Relaxed structures: amorphous Sn52Si27In21 oxide

A learned potential made each cell by melting and quenching, and DFT then relaxed it at 0 K.

A cell of the glass, with its volume free (In8O66Si9Sn18), relaxed in r2SCAN+rVV10:
101
Lattice="10.8776 0 0 0 10.8776 0 0 0 10.8776" pbc="T T T"
O 0.792 6.899 0.231
O 3.706 8.938 0.542
Sn 0.395 1.459 0.57
O 7.729 0.743 0.679
O 6.958 3.364 0.929
O 9.682 2.566 0.991
O 7.652 6.762 1.012
Sn 3.169 3.234 1.057
O 1.693 4.76 1.093
O 9.176 9.239 1.085
Si 8.154 2.19 1.235
O 4.403 1.633 1.382
O 1.567 8.589 2.016
O 1.684 2.286 2.103
O 3.524 6.694 2.125
In 7.425 9.882 2.062
O 0.194 0.239 2.175
Sn 1.536 6.479 2.223
Si 7.091 6.766 2.541
O 4.199 3.955 2.628
In 4.193 8.714 2.636
O 5.542 10.451 2.636
O 6.288 8.137 2.704
In 10.5 9.144 2.662
Si 4.529 0.806 2.751
O 7.755 2.115 2.854
O 6.042 5.548 2.875
Sn 6.188 3.456 2.996
O 10.625 6.914 2.966
O 9.519 4.382 3.053
O 3.193 10.827 3.167
Sn 1.458 0.96 3.62
Si 9.646 5.812 3.742
O 8.251 6.675 3.679
Sn 4.063 5.621 3.791
O 8.835 9.69 3.795
O 5.096 1.852 3.927
O 2.029 5.594 4.087
In 9.046 2.872 4.43
O 4.185 7.544 4.463
O 0.857 10.036 4.561
O 10.808 1.808 4.671
O 7.237 3.997 4.671
O 10.246 5.568 5.221
O 2.515 1.679 5.289
O 4.584 4.31 5.339
O 8.085 1.124 5.487
Sn 8.912 10.18 5.675
Sn 4.422 2.045 5.921
Si 1.56 9.381 5.859
Sn 1.185 5.792 5.99
O 1.08 7.822 5.971
O 3.137 9.447 6.088
O 5.146 0.238 6.312
O 6.008 6.796 6.314
O 7.108 9.351 6.297
Sn 6.338 4.696 6.369
Sn 4.212 7.801 6.44
In 0.763 2.352 6.483
O 9.439 8.401 6.654
O 6.23 2.679 6.768
O 1.687 4.096 6.842
O 3.085 6.263 6.869
O 9.578 3.081 6.96
O 8.083 5.514 7.077
Sn 7.725 7.485 7.16
O 0.76 9.92 7.193
Si 6.062 10.255 7.254
O 9.579 0.339 7.372
Sn 7.993 1.808 7.416
O 3.61 2.365 7.81
O 10.867 6.114 7.787
O 5.3 8.889 7.887
Sn 0.266 8.02 7.985
O 1.128 1.176 8.178
In 3.371 4.486 8.193
O 5.441 4.772 8.196
O 7.073 0.131 8.301
Si 10.802 0.038 8.469
In 9.378 4.61 8.518
O 2.031 8.311 8.966
O 7.835 2.927 9.07
O 8.03 7.822 9.146
Sn 2.875 1.103 9.238
O 10.386 9.421 9.221
O 4.415 10.823 9.291
O 2.326 5.479 9.539
O 10.088 0.844 9.794
O 7.623 5.406 9.812
Sn 6.279 3.926 9.878
Sn 5.034 9.036 9.983
O 10.655 4.535 10.082
O 5.595 7.088 10.063
In 8.528 10.165 10.169
Si 7.199 6.92 10.316
O 1.977 2.467 10.416
O 4.384 3.682 10.361
Si 1.081 5.35 10.487
O 1.633 10.785 10.529
Sn 1.776 8.787 10.859
O 6.742 9.324 10.869

A cell of the glass, with its volume free (In6O65Si10Sn18), relaxed in r2SCAN+rVV10:
99
Lattice="10.8841 0 0 0 10.8841 0 0 0 10.8841" pbc="T T T"
Si 4.567 2.008 0.031
O 4.408 5.239 0.101
O 1.998 5.119 0.202
Sn 9.436 9.897 0.19
O 5.731 3.105 0.363
Sn 0.132 5.791 0.535
O 8.967 3.118 0.802
O 6.803 5.695 0.8
O 8.453 8.213 0.992
O 5.539 8.567 1.019
Sn 6.305 10.398 1.014
O 0.116 10.017 1.295
O 3.694 2.028 1.442
In 2.273 3.571 1.74
O 9.522 5.926 1.732
In 3.538 8.352 1.664
O 0.259 4.079 1.82
O 7.965 10.678 2.045
Si 9.663 3.342 2.242
O 1.566 7.463 2.31
O 2.694 10.075 2.451
O 10.201 1.899 2.804
Sn 8.727 7.315 2.8
O 5.429 10.836 2.807
O 3.138 4.984 2.96
Sn 0.813 9.381 3.036
Sn 3.595 0.841 3.223
O 1.906 2.036 3.177
O 8.711 3.928 3.388
O 4.061 7.577 3.503
O 7.028 8.232 3.452
O 9.995 8.543 3.673
Si 0.473 1.663 3.898
Sn 7.109 10.263 3.86
Sn 2.314 6.551 4.025
O 0.57 0.1 4.279
O 4.706 2.185 4.268
In 4.541 4.224 4.31
O 6.221 5.46 4.266
O 8.804 6.473 4.623
Sn 5.62 7.372 4.665
O 0.749 5.547 4.89
O 1.519 8.29 4.879
O 8.557 10.771 4.996
O 3.096 0.281 5.13
O 0.287 2.723 5.129
Sn 8.044 4.689 5.097
O 5.715 9.551 5.189
O 2.809 3.515 5.53
O 3.593 5.998 5.531
In 10.39 7.53 5.608
Si 0.44 4.19 5.828
O 7.021 3.21 5.89
Sn 3.749 1.877 6.234
O 9.78 4.542 6.297
O 10.64 9.592 6.378
In 1.821 9.976 6.353
Si 9.092 10.074 6.378
O 8.4 8.562 6.519
O 5.52 7.283 6.575
O 5.357 0.838 6.684
Si 5.283 10.124 6.669
Sn 3.087 4.856 7.105
O 7.649 5.628 7.081
O 3.856 9.496 7.127
O 4.614 3.541 7.314
O 1.162 4.37 7.289
O 8.865 0.341 7.47
O 2.325 1.144 7.59
O 10.486 6.974 7.706
Sn 7.038 7.586 7.731
Sn 6.658 3.488 7.808
O 6.429 9.737 7.783
O 1.567 8.616 8.129
Sn 9.338 5.337 8.232
O 8.7 3.38 8.505
O 3.13 5.996 8.696
Sn 7.48 0.314 8.815
Si 0.189 8.095 8.847
O 6.394 1.887 8.92
In 3.491 8.847 9.06
Si 2.255 1.197 9.259
O 6.337 4.788 9.262
O 8.25 6.958 9.261
O 5.61 7.717 9.255
O 10.038 9.269 9.268
O 0.848 1.869 9.8
O 3.449 2.288 9.763
O 10.404 4.679 9.84
O 2.645 10.621 9.825
Sn 9.883 2.636 9.993
O 8.992 0.832 10.19
O 0.485 7.291 10.218
Si 3.166 5.965 10.299
O 7.415 9.773 10.276
O 5.167 0.52 10.734
O 3.16 7.559 10.687
Si 5.913 4.656 10.799
Sn 6.912 7.465 10.762

A cell of the glass, with its volume free (In8O66Si9Sn18), relaxed in r2SCAN+rVV10:
101
Lattice="10.9433 0 0 0 10.9433 0 0 0 10.9433" pbc="T T T"
In 7.117 5.508 0.106
Si 4.261 5.237 0.339
O 6.847 7.692 0.254
O 1.914 8.607 0.318
Sn 10.817 8.894 0.409
O 9.097 5.31 0.5
Sn 0.031 1.777 0.619
O 3.121 4.123 0.641
O 3.928 6.758 0.665
O 0.288 3.753 0.973
Sn 3.66 8.578 1.411
O 5.425 4.738 1.497
In 3.686 1.452 1.554
Sn 10.457 5.36 1.939
O 10.513 7.403 1.915
Si 6.969 7.928 1.859
O 1.637 1.371 2.014
O 10.321 9.922 2.104
O 7.34 6.452 2.378
O 3.849 10.424 2.388
O 10.202 1.412 2.528
O 5.53 8.468 2.46
O 8.051 8.968 2.523
O 6.661 0.594 2.817
O 1.281 5.464 2.821
Sn 8.613 0.141 2.927
O 4.467 2.675 2.984
Si 4.902 4.235 2.981
O 2.814 7.779 3.035
O 9.334 4.31 3.246
Si 0.739 1.286 3.375
O 3.827 5.314 3.493
Si 2.488 6.26 3.493
Sn 9.897 8.446 3.519
Sn 5.355 10.097 3.721
O 6.2 4.103 3.986
In 7.773 5.561 4.144
O 0.682 2.545 4.345
O 1.13 10.925 4.259
O 8.497 1.676 4.479
In 6.335 2.053 4.483
O 9.671 6.697 4.488
O 9.384 10.197 4.555
O 4.702 0.712 4.889
Sn 9.819 3.292 4.911
O 0.413 8.478 5.003
O 6.875 9.83 4.955
O 2.065 6.479 5.084
Si 0.919 9.935 5.52
O 7.07 6.787 5.682
O 4.654 8.841 5.679
O 8.322 4.364 5.819
O 0.266 4.498 6.003
Sn 0.102 6.533 6.035
O 2.334 9.641 6.275
Sn 8.842 0.37 6.373
Sn 3.169 7.612 6.416
O 7.033 1.523 6.532
Sn 6.589 8.576 6.503
O 10.03 2.16 6.584
O 4.499 6.219 6.653
O 10.81 10.447 6.664
In 4.15 10.822 6.674
Sn 7.64 5.638 7.277
O 8.121 9.667 7.311
Sn 0.718 3.133 7.42
O 9.577 6.522 7.42
O 6.107 3.898 7.478
O 1.495 6.993 7.462
O 1.479 1.279 7.827
O 4.774 1.672 7.775
Si 6.313 2.298 7.785
O 2.726 3.451 8.042
In 4.317 4.898 8.124
O 5.506 9.822 8.142
O 6.827 7.42 8.175
O 9.415 0.647 8.567
O 3.576 8.168 8.568
Sn 0.349 10.752 8.63
O 3.162 10.663 8.774
O 0.092 4.214 8.946
Sn 3.172 1.738 9.124
O 7.175 1.956 9.1
O 7.986 5.085 9.129
O 0.552 8.866 9.098
Si 4.287 9.518 9.2
O 2.86 5.631 9.495
In 9.805 6.022 9.509
Sn 1.935 7.432 9.488
In 7.619 8.869 9.489
Si 8.346 1.051 9.799
O 5.303 5.031 10.028
O 1.542 2.266 10.258
O 9.375 8.04 10.269
Sn 1.515 4.353 10.408
O 7.787 10.644 10.472
O 4.382 1.637 10.639
O 0.649 6.268 10.602
O 4.594 9.417 10.746
O 0.196 10.887 10.667
O 9.112 1.956 10.901

A cell of the glass, with its volume free (In8O66Si9Sn18), relaxed in r2SCAN+rVV10:
101
Lattice="10.9801 0 0 0 10.9801 0 0 0 10.9801" pbc="T T T"
Sn 4.713 0.345 0.009
O 6.029 4.36 0.09
Sn 10.314 3.224 0.264
O 1.303 2.566 0.412
Sn 9.838 6.349 0.392
O 3.571 1.796 0.648
O 8.667 4.553 0.557
O 8.243 7.475 0.593
O 2.454 7.296 0.909
O 0.253 5.009 0.984
Si 7.163 4.205 1.201
O 5.804 8.035 1.235
In 8.084 0.973 1.297
O 6.14 0.16 1.367
Si 2.368 2.041 1.701
Sn 2.16 5.387 1.76
O 3.696 10.038 1.932
O 9.734 2.422 1.992
O 7.13 2.773 2.021
O 1.09 0.936 2.144
Sn 3.944 8.007 2.053
O 2.538 3.553 2.402
O 6.94 5.284 2.415
O 4.094 6.017 2.532
O 9.751 6.838 2.501
In 7.623 7.323 2.599
O 9.076 0.208 3.098
O 1.679 8.664 3.114
O 3.211 1.346 3.172
In 5.38 10.556 3.235
Sn 2.134 10.568 3.304
O 7.385 9.261 3.351
Sn 10.561 1.612 3.574
O 1.507 5.951 3.569
Sn 0.227 7.422 3.74
O 4.723 8.616 3.844
O 4.99 3.423 3.946
Sn 5.493 5.292 3.9
Si 8.64 9.944 4.058
In 6.946 2.505 4.218
O 0.713 3.145 4.268
O 9.918 8.921 4.261
O 6.707 6.805 4.425
O 6.394 0.64 4.546
In 3.055 2.99 4.504
O 0.591 0.199 4.608
O 3.212 10.326 5.004
O 9.193 2.085 5.09
O 7.1 4.25 5.392
O 4.415 6.042 5.478
Sn 5.4 7.843 5.529
Si 0.571 4.061 5.625
O 10.611 5.379 5.681
O 8.506 10.328 5.655
O 0.738 7.733 5.803
O 2.153 4.433 5.884
In 10.955 9.817 6.061
O 3.254 1.745 6.253
In 2.501 6.506 6.279
Si 3.003 0.127 6.363
Si 9.608 2.232 6.693
O 6.72 8.66 6.702
O 0.041 3.026 6.758
O 3.892 8.135 6.829
O 5.818 2.674 6.936
Si 7.001 3.751 6.948
O 8.366 6.43 6.963
Si 8.101 9.426 6.973
O 1.562 10.726 7.093
Sn 10.34 6.632 7.283
O 9.616 8.695 7.279
O 8.411 3.071 7.402
O 9.877 0.841 7.503
O 4.111 10.783 7.552
Sn 4.376 1.97 8.064
O 6.708 4.895 8.15
O 1.219 6.2 8.053
O 7.793 10.252 8.311
Si 7.79 6.159 8.459
O 3.719 3.85 8.628
O 1.978 8.741 8.729
Sn 4.061 8.975 8.653
O 2.424 1.613 8.892
O 9.249 6.031 9.222
Sn 1.595 10.751 9.168
Sn 9.126 0.281 9.347
O 6.776 7.154 9.252
O 0.033 3.713 9.42
O 3.916 7.052 9.389
O 5.493 1.484 9.584
Sn 1.967 3.42 9.657
In 4.908 5.25 9.695
O 5.535 9.652 9.812
Sn 1.893 7.024 9.889
O 10.893 10.78 10.043
O 3.195 10.245 10.224
O 8.887 1.892 10.491
O 0.104 7.549 10.465
O 2.652 5.088 10.659
Sn 6.99 8.665 10.659
O 8.261 10.24 10.923

A cell of the glass, with its volume free (In6O65Si10Sn18), relaxed in r2SCAN+rVV10:
99
Lattice="10.7069 0 0 0 10.7069 0 0 0 10.7069" pbc="T T T"
O 7.412 3.989 0.027
O 2.572 9.631 0.043
O 10.498 8.262 0.13
O 2.147 6.966 0.25
O 5.153 0.465 0.366
In 6.706 2.008 0.59
O 0.628 3.588 0.637
Sn 9.33 3.905 0.718
O 5.18 8.29 0.829
O 2.397 1.394 0.982
Sn 0.85 10.03 0.958
Si 3.966 1.137 1.289
O 7.984 7.682 1.424
Si 9.487 8.202 1.396
O 4.767 2.53 1.649
O 9.593 9.81 1.718
Sn 5.794 9.695 1.983
O 7.126 0.469 2.188
Sn 1.17 2.435 2.277
O 5.843 5.934 2.298
O 9.644 2.484 2.405
O 8.813 5.134 2.388
O 1.775 8.896 2.423
O 3.118 4.671 2.475
O 4.017 10.682 2.506
O 10.289 7.412 2.59
O 0.697 0.493 2.743
Sn 5.103 4.217 2.675
O 6.934 3.095 2.861
Sn 7.444 6.7 3.127
In 9.071 0.538 3.163
O 0.749 4.105 3.269
Si 0.923 7.856 3.36
O 6.401 8.502 3.493
O 2.598 1.88 3.741
Si 2.033 4.992 3.652
Sn 8.746 3.75 3.801
O 1.719 6.547 3.784
Sn 2.444 10.333 3.85
O 3.49 8.696 4.369
O 4.939 3.72 4.601
O 0.638 8.856 4.611
In 6.264 2.049 4.66
O 7.342 5.093 4.772
O 8.535 7.331 4.826
O 8.638 10.066 4.755
O 5.387 0.239 4.886
O 8.416 2.097 4.961
O 2.413 4.502 5.185
O 4.953 6.581 5.24
O 9.854 4.396 5.385
In 6.711 9.358 5.37
O 0.304 1.965 5.511
Si 3.934 7.788 5.621
Sn 2.212 2.398 5.654
O 2.449 0.175 5.812
Sn 9.767 8.816 5.861
Sn 5.676 4.922 6.106
Sn 8.739 5.839 6.264
O 4.077 2.142 6.532
O 2.673 7.205 6.459
O 6.561 3.06 6.633
O 4.841 8.852 6.553
Sn 4.298 0.097 6.716
Sn 9.655 2.729 6.755
O 10.223 7.068 6.872
O 7.929 8.928 7
Sn 2.373 5.379 7.076
O 10.498 10.034 7.188
O 6.977 5.935 7.342
O 6.152 0.459 7.401
O 1.95 3.359 7.476
O 4.249 4.734 7.539
Si 6.643 1.937 7.828
O 9.003 4.432 7.806
O 8.243 1.794 8.108
O 10.566 1.695 8.304
Sn 1.234 10.578 8.333
O 3.084 0.641 8.392
Sn 3.752 2.843 8.464
Si 7.844 8.966 8.633
O 1.344 5.651 8.717
O 1.538 8.554 8.759
In 10.607 7.118 9.04
O 8.531 7.533 9.047
O 5.726 2.442 9.073
O 6.358 8.905 9.232
Si 9.386 1.003 9.329
Sn 7.706 5.519 9.302
O 4.011 7.839 9.273
O 8.57 10.269 9.271
O 6.046 6.309 9.969
Si 5.461 7.802 10.021
Si 2.615 8.187 9.998
O 0.175 0.273 10.052
O 3.443 3.603 10.198
O 9.534 5.521 10.244
O 8.853 1.857 10.639
In 2.057 4.976 10.627

A cell of the glass, with its volume free (In8O66Si9Sn18), relaxed in r2SCAN+rVV10:
101
Lattice="10.7788 0 0 0 10.7788 0 0 0 10.7788" pbc="T T T"
O 0.134 5.998 0.242
In 8.965 6.823 0.306
Sn 3.012 9.323 0.296
O 8.322 0.489 0.396
Sn 3.331 3.048 0.448
O 6.771 9.086 0.413
In 6.515 1.581 0.627
Sn 0.108 3.979 0.589
O 2.174 7.585 0.558
O 9.416 8.847 0.886
O 6.895 3.638 1.205
O 4.567 5.861 1.205
Sn 5.636 7.554 1.151
O 4.492 1.779 1.436
O 1.357 2.413 1.375
O 2.567 10.68 1.608
O 9.393 3.201 1.683
In 0.602 0.513 1.911
O 8.475 5.749 1.975
Sn 8.081 10.007 1.983
Si 8.186 4.186 2.14
O 4.322 8.907 2.124
In 1.253 6.678 2.177
O 6.301 0.18 2.251
O 3.177 4.031 2.271
O 0.661 4.74 2.488
Si 4.126 5.298 2.658
Sn 4.318 0.257 2.794
O 9.596 0.429 2.856
O 5.944 7.226 3.209
Sn 1.597 3.232 3.39
O 3.228 6.496 3.376
O 5.235 4.591 3.553
O 8.355 8.909 3.558
O 1.865 1.23 3.73
O 7.761 3.993 3.723
O 0.384 7.691 3.674
Sn 4.298 8.11 4.23
O 3.303 9.882 4.335
O 7.366 1.269 4.412
O 4.746 1.4 4.351
O 10.555 2.842 4.415
Si 6.449 4.408 4.572
Sn 7.399 7.586 4.613
Sn 9.282 1.194 4.668
O 8.943 6.348 4.748
O 2.719 3.706 4.95
Si 10.483 6.832 4.856
O 5.947 9.119 5.07
O 0.569 5.5 5.196
Si 6.044 1.65 5.25
O 10.774 0.1 5.513
Sn 2.039 0.273 5.543
O 6.395 5.755 5.514
O 6.179 3.228 5.64
Sn 10.636 3.924 6.125
O 4.065 7.253 6.084
O 10.459 7.718 6.245
O 8.6 10.667 6.335
Si 2.842 3.216 6.476
O 3.178 1.599 6.595
O 7.583 7.918 6.628
O 1.914 9.268 6.564
O 9.53 2.176 6.689
O 5.963 0.929 6.751
Sn 6.848 9.795 6.844
Sn 4.945 5.727 7.122
Si 10.032 0.402 7.17
O 1.477 3.659 7.243
O 4.157 3.855 7.242
Si 0.599 8.52 7.274
O 9.325 4.62 7.429
O 0.86 0.958 7.476
In 8.438 6.477 7.82
In 3.424 8.44 7.891
O 10.41 9.643 7.948
O 5.282 9.323 8.074
O 6.57 5.452 8.227
O 1.354 7.554 8.307
In 4.989 1.966 8.472
O 3.794 6.459 8.614
O 9.346 0.828 8.683
Sn 8.997 2.91 8.716
O 7.429 9.734 8.874
O 7.04 2.649 9.162
O 9.235 7.721 9.243
O 2.547 9.982 9.263
Sn 1.309 1.014 9.353
O 3.034 1.906 9.567
O 10.77 2.739 9.724
In 1.975 6.201 9.713
Si 5.953 9.601 9.697
O 5.449 0.387 9.935
Sn 9.244 9.854 9.86
O 4.886 3.59 10.042
O 8.695 4.584 9.951
Sn 6.633 4.584 10.121
O 4.672 8.529 10.265
O 2.027 4.373 10.541
O 6.832 6.495 10.714
O 0.316 10.67 10.668
